Relaxed structures: P42/mmc PtS(110) on Imma NiFe2O4(011) [spinel (111)]

2 cells of PtS(110) on 2 of NiFe2O4(011), with [001] along [1-11]; the film is strained by +3.2% and −4.5% in the plane and +1.6% along its normal. The learned potential PET-MAD placed the film on the substrate, for up to three pairs of terminations. DFT then relaxed up to 6 Å on each side of the interface, with the rest of the substrate held and the rest of the film rigid, and the same atoms of each slab alone.

The interface (40 Fe, 20 Ni, 80 O, 36 Pt and 36 S atoms), relaxed in r2SCAN+rVV10:
212
Lattice="2.9043 5.0731 0 -8.787 5.0731 0 0 0 60.48" pbc="T T F"
O -6.153 6.614 7.574
O -0.307 6.614 7.574
O -5.839 3.408 7.667
O 0.007 3.41 7.669
Ni -1.595 2.472 8.561
Fe 1.358 2.474 8.61
Fe -5.976 5.041 8.622
Fe -0.131 5.042 8.623
Ni -4.537 7.545 8.562
Fe -1.584 7.547 8.61
O -0.058 1.674 9.665
O -4.476 4.183 9.7
O -1.522 4.194 9.672
O 1.37 4.183 9.7
O -2.999 6.746 9.665
O -4.463 9.268 9.673
O -5.938 6.714 9.931
O -0.091 6.715 9.93
Fe -2.98 5.055 10.405
Fe 2.866 5.055 10.405
Ni -0.111 3.325 10.974
Ni -3.052 8.397 10.974
Fe -6.002 6.686 11.746
Fe -0.157 6.686 11.747
O -1.496 2.522 12.306
O 1.239 2.488 12.275
O -6.012 4.909 12.276
O -0.166 4.91 12.277
O -2.995 5.045 12.29
O 2.851 5.044 12.29
O -4.437 7.595 12.306
O -1.703 7.561 12.275
Fe -0.096 1.639 13.41
Ni -4.49 4.175 13.41
Fe -1.567 4.175 13.41
Ni 1.356 4.175 13.41
Fe -3.038 6.712 13.41
Fe -4.508 9.249 13.41
O -0.122 3.319 14.529
O -3.063 8.392 14.529
O -2.999 3.412 14.564
O -7.465 5.839 14.551
O -4.412 5.848 14.564
O -1.62 5.839 14.551
O 1.433 5.848 14.564
O -5.941 8.485 14.564
Fe -5.937 6.726 15.19
Fe -0.091 6.726 15.19
Ni -3.018 5.028 15.799
Ni 2.827 5.028 15.799
Fe -0.1 3.331 16.407
Fe -3.042 8.404 16.407
O -0.096 1.572 17.033
O -4.417 4.217 17.046
O -1.625 4.209 17.033
O 1.428 4.217 17.046
O -3.038 6.645 17.033
O -4.566 9.282 17.033
O -5.915 6.738 17.069
O -0.07 6.738 17.069
Fe -2.999 3.345 18.188
Ni -7.393 5.881 18.188
Fe -4.47 5.881 18.188
Ni -1.547 5.881 18.188
Fe 1.375 5.881 18.188
Fe -5.941 8.418 18.188
O -1.582 2.472 19.33
O -3.025 5.025 19.307
O 2.821 5.025 19.307
O -5.903 5.118 19.343
O -0.057 5.118 19.343
O -4.523 7.545 19.33
O -7.315 7.554 19.343
O -1.47 7.554 19.343
Fe -0.053 3.358 19.968
Fe -2.995 8.432 19.968
Ni -5.922 6.734 20.577
Ni -0.076 6.734 20.577
Fe -3.003 5.037 21.186
Fe 2.842 5.037 21.186
O -2.999 3.278 21.811
O -0.032 3.371 21.847
O -7.321 5.923 21.824
O -4.528 5.915 21.811
O -1.475 5.923 21.824
O 1.317 5.915 21.811
O -5.941 8.351 21.811
O -2.973 8.444 21.847
Ni -1.509 2.514 22.966
Fe 1.414 2.514 22.966
Fe -5.903 5.051 22.966
Fe -0.057 5.051 22.966
Ni -4.451 7.587 22.966
Fe -1.528 7.587 22.966
O -0.019 1.75 24.121
O -4.485 4.178 24.108
O -1.432 4.187 24.121
O 1.361 4.178 24.108
O -5.928 6.731 24.085
O -0.083 6.731 24.085
O -2.96 6.823 24.121
O -4.373 9.26 24.121
Fe -2.956 5.064 24.747
Fe 2.889 5.064 24.747
Ni -0.038 3.367 25.355
Ni -2.979 8.44 25.355
Fe -5.928 6.738 25.968
Fe -0.08 6.737 25.966
O -1.465 2.546 26.625
O 1.311 2.501 26.591
O -5.917 4.985 26.614
O -0.09 4.974 26.59
O -2.952 5.078 26.622
O 2.882 5.061 26.622
O -4.396 7.636 26.591
O -1.584 7.655 26.586
Fe -1.53 4.213 27.739
Ni 1.366 4.179 27.724
Fe -2.978 6.806 27.722
Fe -4.466 9.293 27.744
Fe -0.049 1.643 27.785
Ni -4.4 4.235 27.779
O -1.569 5.976 28.786
O -5.988 8.449 28.778
O -0.114 3.285 28.907
O -5.888 3.419 28.897
O 1.49 5.811 28.899
O -4.297 5.909 28.898
O -2.909 3.52 29.026
O -7.471 5.799 28.994
Fe -5.859 6.741 29.574
Fe -0.021 6.737 29.568
Ni -2.826 5.257 30.184
Ni -6.025 9.867 30.179
Fe -0.622 3.215 30.733
Fe -6.053 3.871 30.73
O -1.052 4.989 31.016
O -4.913 8.434 31.007
O -2.038 2.04 31.217
O -5.766 5.69 31.181
Pt 0.799 5.171 31.984
Pt -4.144 6.739 31.991
S 0.959 2.994 32.647
S -2.194 7.703 32.671
S -0.068 0.262 32.909
S -3.259 4.896 32.912
Pt -1.486 5.859 34.025
Pt -5.888 8.389 34.021
Pt -0.64 2.168 34.096
Pt -5.19 4.44 34.103
S -2.529 1.466 35.285
S -1.148 4.037 35.317
S -5.533 6.436 35.276
S -4.154 9.018 35.327
Pt -2.98 3.364 36.522
Pt -7.392 5.874 36.522
Pt 0.665 4.639 36.566
Pt -3.751 7.142 36.566
S 1.044 2.709 37.782
S -3.35 5.246 37.782
S 2.497 5.246 37.791
S -1.897 7.783 37.791
Pt -0.779 2.075 39.039
Pt -5.172 4.611 39.039
Pt -1.523 5.879 39.032
Pt -5.916 8.415 39.032
S -1.153 3.977 40.279
S -5.547 6.514 40.279
S 0.3 6.515 40.289
S -4.094 9.051 40.289
Pt -2.975 3.343 41.537
Pt 0.674 4.611 41.529
Pt -7.369 5.88 41.537
Pt -3.719 7.147 41.529
S 1.044 2.709 42.777
S -3.35 5.246 42.777
S 2.497 5.246 42.787
S -1.897 7.783 42.787
Pt -0.779 2.075 44.035
Pt -5.172 4.611 44.035
Pt -1.523 5.879 44.027
Pt -5.916 8.415 44.027
S -1.153 3.977 45.275
S -5.547 6.514 45.275
S 0.3 6.515 45.285
S -4.094 9.051 45.285
Pt -2.975 3.343 46.533
Pt 0.674 4.611 46.525
Pt -7.369 5.88 46.533
Pt -3.719 7.147 46.525
S 1.044 2.709 47.773
S -3.35 5.246 47.773
S 2.497 5.246 47.782
S -1.897 7.783 47.782
Pt -0.77 2.077 49.031
Pt -5.163 4.614 49.031
Pt -1.515 5.887 49.013
Pt -5.909 8.423 49.013
S -1.072 3.996 50.24
S -5.465 6.533 50.24
S 0.277 6.558 50.275
S -4.117 9.095 50.275
Pt -2.959 3.438 51.509
Pt 0.795 4.674 51.529
Pt -7.353 5.974 51.509
Pt -3.599 7.211 51.529
S 1.352 2.817 52.837
S -3.041 5.353 52.837
S -0.441 0.452 52.851
Pt -0.855 2.633 52.897
S -4.835 2.988 52.851
Pt -5.249 5.17 52.897

The strained slab of P42/mmc PtS(110) alone (36 Pt and 36 S atoms), relaxed in r2SCAN+rVV10:
72
Lattice="2.9043 5.0731 0 -8.787 5.0731 0 0 0 33.6" pbc="T T F"
S -0.124 0.255 6.727
S 0.96 3.017 6.688
S -3.267 4.998 6.717
S -2.18 7.728 6.697
Pt 0.574 5.189 6.754
Pt -4.254 6.976 6.754
Pt -0.639 2.118 8.045
Pt -5.123 4.495 8.045
Pt -1.606 5.881 8.056
Pt -5.945 8.514 8.057
S -1.171 3.993 9.317
S -5.56 6.512 9.301
S 0.311 6.55 9.311
S -4.1 9.079 9.327
Pt -2.989 3.365 10.548
Pt -7.383 5.901 10.547
Pt 0.651 4.64 10.562
Pt -3.744 7.173 10.562
S 1.027 2.732 11.796
S -3.367 5.269 11.796
S 2.48 5.27 11.806
S -1.914 7.806 11.806
Pt -1.539 5.902 13.046
Pt -5.933 8.438 13.046
Pt -0.795 2.098 13.053
Pt -5.189 4.635 13.053
S -1.17 4.001 14.294
S -5.564 6.537 14.294
S 0.283 6.538 14.303
S -4.11 9.074 14.303
Pt 0.657 4.634 15.543
Pt -3.736 7.17 15.543
Pt -2.992 3.366 15.551
Pt -7.386 5.903 15.551
S 1.027 2.732 16.791
S -3.367 5.269 16.791
S 2.48 5.27 16.801
S -1.914 7.806 16.801
Pt -0.795 2.098 18.049
Pt -5.189 4.635 18.049
Pt -1.539 5.902 18.041
Pt -5.933 8.438 18.041
S -1.17 4.001 19.289
S -5.564 6.537 19.289
S 0.283 6.538 19.299
S -4.11 9.074 19.299
Pt -2.992 3.366 20.547
Pt 0.657 4.634 20.539
Pt -7.386 5.903 20.547
Pt -3.736 7.17 20.539
S 1.027 2.732 21.787
S -3.367 5.269 21.787
S 2.48 5.27 21.797
S -1.914 7.806 21.797
Pt -0.786 2.1 23.044
Pt -5.18 4.637 23.044
Pt -1.532 5.91 23.027
Pt -5.926 8.447 23.027
S -1.088 4.02 24.254
S -5.482 6.556 24.254
S 0.26 6.581 24.289
S -4.133 9.118 24.289
Pt -2.976 3.461 25.523
Pt 0.778 4.697 25.544
Pt -7.37 5.997 25.523
Pt -3.616 7.234 25.544
S -0.458 0.475 26.865
Pt -0.872 2.656 26.911
S 1.335 2.84 26.851
S -4.852 3.011 26.865
Pt -5.266 5.193 26.911
S -3.058 5.376 26.851

The interface (40 Fe, 20 Ni, 80 O, 36 Pt and 36 S atoms), relaxed in r2SCAN+rVV10:
212
Lattice="2.9043 5.0731 0 -8.787 5.0731 0 0 0 60.48" pbc="T T F"
O -6.124 6.564 7.547
O -0.281 6.559 7.549
O 0.037 3.341 7.634
O -2.899 8.421 7.643
Ni -1.579 2.432 8.539
Ni -4.517 7.51 8.536
Fe 1.387 2.426 8.61
Fe -5.952 4.99 8.566
Fe -0.11 4.982 8.552
Fe -1.552 7.5 8.618
O -1.509 4.183 9.624
O -4.453 9.255 9.627
O -0.052 1.657 9.657
O -4.475 4.18 9.674
O 1.37 4.179 9.666
O -2.995 6.73 9.658
O -5.949 6.739 9.905
O -0.105 6.753 9.906
Fe -2.968 5.035 10.378
Fe 2.875 5.034 10.377
Ni -0.109 3.323 10.946
Ni -3.051 8.395 10.948
Fe -6.005 6.69 11.721
Fe -0.159 6.692 11.721
O -6.013 4.911 12.246
O -0.166 4.913 12.244
O -1.494 2.522 12.28
O 1.236 2.49 12.252
O -2.99 5.038 12.263
O 2.854 5.038 12.262
O -4.437 7.595 12.28
O -1.706 7.563 12.254
Fe -0.096 1.639 13.383
Ni -4.49 4.175 13.383
Fe -1.567 4.175 13.383
Ni 1.356 4.175 13.383
Fe -3.038 6.712 13.383
Fe -4.508 9.249 13.383
O -0.122 3.319 14.502
O -2.999 3.412 14.538
O -7.465 5.839 14.525
O -4.412 5.848 14.538
O -1.62 5.839 14.525
O 1.433 5.848 14.538
O -3.063 8.392 14.502
O -5.941 8.485 14.538
Fe -5.937 6.726 15.163
Fe -0.091 6.726 15.163
Ni -3.018 5.028 15.772
Ni 2.827 5.028 15.772
Fe -0.1 3.331 16.381
Fe -3.042 8.404 16.381
O -0.096 1.572 17.006
O -4.417 4.217 17.019
O -1.625 4.209 17.006
O 1.428 4.217 17.019
O -3.038 6.645 17.006
O -5.915 6.738 17.042
O -0.07 6.738 17.042
O -4.566 9.282 17.006
Fe -2.999 3.345 18.161
Ni -7.393 5.881 18.161
Fe -4.47 5.881 18.161
Ni -1.547 5.881 18.161
Fe 1.375 5.881 18.161
Fe -5.941 8.418 18.161
O -1.582 2.472 19.303
O -3.025 5.025 19.28
O 2.821 5.025 19.28
O -5.903 5.118 19.316
O -0.057 5.118 19.316
O -4.523 7.545 19.303
O -7.315 7.554 19.316
O -1.47 7.554 19.316
Fe -0.053 3.358 19.942
Fe -2.995 8.432 19.942
Ni -5.922 6.734 20.55
Ni -0.076 6.734 20.55
Fe -3.003 5.037 21.159
Fe 2.842 5.037 21.159
O -2.999 3.278 21.785
O -0.032 3.371 21.82
O -7.321 5.923 21.798
O -4.528 5.915 21.785
O -1.475 5.923 21.798
O 1.317 5.915 21.785
O -5.941 8.351 21.785
O -2.973 8.444 21.82
Ni -1.509 2.514 22.939
Fe 1.414 2.514 22.939
Fe -5.903 5.051 22.939
Fe -0.057 5.051 22.939
Ni -4.451 7.587 22.939
Fe -1.528 7.587 22.939
O -0.019 1.75 24.094
O -4.485 4.178 24.081
O -1.432 4.187 24.094
O 1.361 4.178 24.081
O -5.928 6.731 24.059
O -0.083 6.731 24.059
O -2.96 6.823 24.094
O -4.373 9.26 24.094
Fe -2.956 5.064 24.72
Fe 2.889 5.064 24.72
Ni -0.038 3.367 25.329
Ni -2.979 8.44 25.329
Fe -5.892 6.739 25.931
Fe -0.042 6.748 25.933
O 1.355 2.53 26.559
O -1.436 2.565 26.607
O -5.904 4.981 26.563
O -0.04 4.991 26.591
O -2.894 5.102 26.596
O -4.367 7.627 26.566
O -1.554 7.644 26.567
O -5.895 10.118 26.597
Fe -0.02 1.678 27.678
Ni -4.4 4.248 27.701
Ni 1.421 4.174 27.737
Fe -2.886 6.806 27.732
Fe -4.422 9.245 27.699
Fe -1.457 4.274 27.752
O -7.428 5.84 28.809
O -4.284 5.935 28.773
O -0.042 3.337 28.949
O -5.874 3.407 28.938
O -2.934 3.557 28.875
O 1.548 5.832 28.884
O -5.905 8.45 28.882
O -1.475 5.947 28.966
Fe -2.814 1.782 29.479
Fe -5.855 6.662 29.464
Ni -5.876 10.046 30.025
Ni -2.97 5.214 30.067
Fe -0.183 2.991 30.774
Fe -5.991 3.68 30.817
O -5.663 5.681 31.044
O -1.909 2.258 31.083
O -4.808 9.216 31.322
O -3.113 6.735 31.421
Pt -7.461 6.086 32.004
Pt -2.362 3.951 32.086
S 1.285 3.195 32.768
S -4.581 3.61 32.835
S -2.943 5.957 32.832
S -0.652 0.915 33.099
Pt -4.91 5.509 34.043
Pt -1.34 6.842 34.116
Pt -0.581 2.917 34.174
Pt -5.806 9.213 34.188
S -6.818 4.903 35.334
S -2.417 2.414 35.435
S -0.874 4.922 35.357
S -5.23 7.354 35.359
Pt -2.708 4.316 36.634
Pt 0.918 5.581 36.631
Pt -7.096 6.811 36.605
Pt -3.44 8.089 36.59
S -0.138 1.14 37.862
S -4.532 3.677 37.862
S 1.315 3.677 37.853
S -3.079 6.214 37.853
Pt -0.513 3.044 39.103
Pt -4.906 5.581 39.103
Pt -1.257 6.848 39.11
Pt -5.65 9.385 39.11
S -2.335 2.409 40.36
S -6.729 4.945 40.36
S -0.882 4.946 40.35
S -5.275 7.482 40.35
Pt -2.709 4.313 41.6
Pt 0.94 5.58 41.608
Pt -7.103 6.849 41.6
Pt -3.453 8.117 41.608
S 1.315 3.677 42.848
S -3.079 6.214 42.848
S -0.138 1.14 42.858
S -4.532 3.677 42.858
Pt -0.513 3.044 44.098
Pt -4.906 5.581 44.098
Pt -1.257 6.848 44.106
Pt -5.65 9.385 44.106
S -0.882 4.946 45.346
S -5.275 7.482 45.346
S -2.335 2.409 45.355
S -6.729 4.945 45.355
Pt -2.709 4.313 46.596
Pt 0.94 5.58 46.603
Pt -7.103 6.849 46.596
Pt -3.453 8.117 46.603
S 1.315 3.677 47.844
S -3.079 6.214 47.844
S -0.138 1.14 47.853
S -4.532 3.677 47.853
Pt -0.52 3.036 49.083
Pt -4.913 5.573 49.083
Pt -1.265 6.846 49.101
Pt -5.659 9.383 49.101
S -2.312 2.365 50.346
S -6.705 4.902 50.346
S -0.964 4.927 50.311
S -5.357 7.463 50.311
Pt -2.83 4.249 51.6
Pt 0.924 5.486 51.58
Pt -7.223 6.785 51.6
Pt -3.469 8.022 51.58
S -0.105 0.862 52.922
S -4.498 3.399 52.922
S 1.006 3.57 52.908
S -3.387 6.107 52.908
Pt -1.18 6.29 52.968
Pt -5.573 8.827 52.968

The interface (40 Fe, 20 Ni, 80 O, 36 Pt and 36 S atoms), relaxed in r2SCAN+rVV10:
212
Lattice="2.9043 5.0731 0 -8.787 5.0731 0 0 0 60.48" pbc="T T F"
O 0.327 1.627 7.375
O -7.196 4.553 7.368
O -1.354 4.551 7.371
O -2.608 6.704 7.374
Fe -0.477 3.111 7.872
Fe -3.413 8.188 7.87
Ni -6.461 6.42 8.05
Ni -0.616 6.42 8.051
Fe -2.952 5.067 8.625
Fe 2.894 5.069 8.625
O -6.085 8.267 9.15
O -3.144 3.193 9.152
O -4.674 5.828 9.159
O 1.171 5.829 9.16
O -0.089 3.336 9.653
O -7.412 5.868 9.682
O -1.568 5.867 9.682
O -3.029 8.409 9.652
Ni -1.615 2.454 10.556
Fe 1.36 2.487 10.613
Fe -5.948 5.017 10.611
Fe -0.102 5.017 10.611
Ni -4.556 7.526 10.554
Fe -1.581 7.56 10.614
O -1.491 4.141 11.75
O -4.506 4.164 11.687
O 1.34 4.163 11.687
O -5.977 6.703 11.692
O -0.131 6.702 11.693
O -4.432 9.213 11.749
O -0.089 1.722 11.751
O -3.032 6.794 11.751
Fe -2.964 5.059 12.346
Fe 2.882 5.059 12.346
Ni -0.115 3.322 12.976
Ni -3.057 8.396 12.976
Fe -5.984 6.698 13.585
Fe -0.138 6.698 13.585
O -1.514 2.511 14.224
O 1.278 2.503 14.211
O -5.98 4.939 14.211
O -0.134 4.939 14.211
O -3.012 5.032 14.246
O 2.834 5.032 14.246
O -4.455 7.585 14.224
O -1.663 7.576 14.211
Fe -0.096 1.639 15.365
Ni -4.49 4.175 15.365
Fe -1.567 4.175 15.365
Ni 1.356 4.175 15.365
Fe -3.038 6.712 15.365
Fe -4.508 9.249 15.365
O -0.122 3.319 16.485
O -2.999 3.412 16.52
O -7.465 5.839 16.507
O -4.412 5.848 16.52
O -1.62 5.839 16.507
O 1.433 5.848 16.52
O -3.063 8.392 16.485
O -5.941 8.485 16.52
Fe -5.937 6.726 17.146
Fe -0.091 6.726 17.146
Ni -3.018 5.028 17.755
Ni 2.827 5.028 17.755
Fe -0.1 3.331 18.363
Fe -3.042 8.404 18.363
O -0.096 1.572 18.989
O -4.417 4.217 19.002
O -1.625 4.209 18.989
O 1.428 4.217 19.002
O -3.038 6.645 18.989
O -5.915 6.738 19.024
O -0.07 6.738 19.024
O -4.566 9.282 18.989
Fe -2.999 3.345 20.144
Ni -7.393 5.881 20.144
Fe -4.47 5.881 20.144
Ni -1.547 5.881 20.144
Fe 1.375 5.881 20.144
Fe -5.941 8.418 20.144
O -1.582 2.472 21.285
O -3.025 5.025 21.263
O 2.821 5.025 21.263
O -5.903 5.118 21.299
O -0.057 5.118 21.299
O -4.523 7.545 21.285
O -7.315 7.554 21.299
O -1.47 7.554 21.299
Fe -0.053 3.358 21.924
Fe -2.995 8.432 21.924
Ni -5.922 6.734 22.533
Ni -0.076 6.734 22.533
Fe -3.003 5.037 23.142
Fe 2.842 5.037 23.142
O -2.999 3.278 23.767
O -0.032 3.371 23.803
O -7.321 5.923 23.78
O -4.528 5.915 23.767
O -1.475 5.923 23.78
O 1.317 5.915 23.767
O -5.941 8.351 23.767
O -2.973 8.444 23.803
Ni -1.509 2.514 24.922
Fe 1.414 2.514 24.922
Fe -5.903 5.051 24.922
Fe -0.057 5.051 24.922
Ni -4.451 7.587 24.922
Fe -1.528 7.587 24.922
O -0.024 1.823 26.061
O -4.536 4.146 26.052
O -1.397 4.17 26.104
O 1.329 4.165 26.056
O -5.891 6.692 26.099
O -0.034 6.712 26.108
O -2.969 6.865 26.068
O -4.343 9.239 26.108
Fe -0.015 0.018 26.545
Fe -2.971 5.055 26.536
Ni -0.045 3.401 27.404
Ni -3.006 8.432 27.401
Fe -2.776 1.65 28.009
Fe -5.782 6.625 27.996
O -0.12 0.244 28.314
O -3.154 5.085 28.312
O -1.491 7.523 28.449
O -7.293 7.604 28.436
O 0.012 4.998 28.804
O -4.367 7.607 28.839
O -5.884 4.923 28.889
O -1.397 2.636 28.971
Ni 1.765 4.218 29.486
Fe -2.82 6.522 29.471
Fe 0.21 1.655 29.616
Ni -4.184 4.047 29.638
Fe -0.972 4.147 30.34
Fe -4.02 9.057 30.301
O -2.849 4.993 30.743
O -8.54 5.228 30.74
O 0.714 3.195 30.81
O -2.465 7.957 30.819
Pt -1.608 6.25 31.945
Pt -6.05 8.611 31.973
S -2.506 1.794 32.802
S -5.4 6.641 32.849
S -7.003 4.185 32.877
S -0.994 4.322 32.88
Pt -2.753 3.628 34.142
Pt 0.851 4.927 34.068
Pt -7.193 6.076 34.141
Pt -3.57 7.398 34.099
S 1.254 2.997 35.329
S -0.27 0.496 35.372
S -4.635 3.026 35.351
S -3.144 5.54 35.38
Pt -0.598 2.411 36.584
Pt -4.991 4.934 36.594
Pt -1.345 6.216 36.625
Pt -5.747 8.748 36.616
S -0.96 4.307 37.842
S -5.353 6.844 37.842
S -2.411 1.771 37.851
S -6.804 4.308 37.851
Pt -2.782 3.673 39.099
Pt 0.868 4.94 39.091
Pt -7.175 6.209 39.099
Pt -3.526 7.477 39.091
S -0.214 0.503 40.349
S -4.607 3.04 40.349
S 1.237 3.039 40.339
S -3.156 5.576 40.339
Pt -0.585 2.405 41.597
Pt -4.978 4.941 41.597
Pt -1.329 6.209 41.589
Pt -5.722 8.745 41.589
S -2.411 1.771 42.847
S -6.804 4.308 42.847
S -0.96 4.307 42.837
S -5.353 6.844 42.837
Pt -2.782 3.673 44.095
Pt 0.868 4.94 44.087
Pt -7.175 6.209 44.095
Pt -3.526 7.477 44.087
S -0.214 0.503 45.344
S -4.607 3.04 45.344
S 1.237 3.039 45.335
S -3.156 5.576 45.335
Pt -0.585 2.405 46.592
Pt -4.978 4.941 46.592
Pt -1.329 6.209 46.585
Pt -5.722 8.745 46.585
S -2.411 1.771 47.842
S -6.804 4.308 47.842
S -0.96 4.307 47.832
S -5.353 6.844 47.832
Pt -2.773 3.675 49.09
Pt 0.875 4.948 49.072
Pt -7.166 6.212 49.09
Pt -3.518 7.485 49.072
S -0.237 0.546 50.335
S -4.631 3.083 50.335
S 1.319 3.058 50.3
S -3.075 5.595 50.3
Pt -0.569 2.499 51.569
Pt -4.963 5.036 51.569
Pt -1.209 6.272 51.589
Pt -5.602 8.809 51.589
S -2.444 2.05 52.911
S -0.651 4.415 52.897
S -6.838 4.586 52.911
S -5.044 6.951 52.897
Pt -2.858 4.231 52.957
Pt -7.252 6.768 52.957
